Relaxed structures from a DFT study of a free-standing 1.79 nm thick (100) film of Cu (Fm-3m); 10 atomic layers

They can include metastable forms, forms that only their symmetry keeps from distorting, and reference structures, such as a clean host or a free molecule. Many lattices were held, and may come from another functional.

A film (10 Cu atoms), relaxed in PBEsol:
10
Lattice="2.5284 0 0 0 2.5284 0 0 0 31.1" pbc="T T F"
Cu 1.264 1.264 7.543
Cu 0 0 9.275
Cu 1.264 1.264 11.069
Cu 0 0 12.863
Cu 1.264 1.264 14.655
Cu 0 0 16.445
Cu 1.264 1.264 18.237
Cu 0 0 20.031
Cu 1.264 1.264 21.825
Cu 0 0 23.557

A film (10 Cu atoms), relaxed in r2SCAN:
10
Lattice="2.5284 0 0 0 2.5284 0 0 0 31.1" pbc="T T F"
Cu 1.264 1.264 7.534
Cu 0 0 9.279
Cu 1.264 1.264 11.079
Cu 0 0 12.875
Cu 1.264 1.264 14.658
Cu 0 0 16.442
Cu 1.264 1.264 18.225
Cu 0 0 20.021
Cu 1.264 1.264 21.821
Cu 0 0 23.566
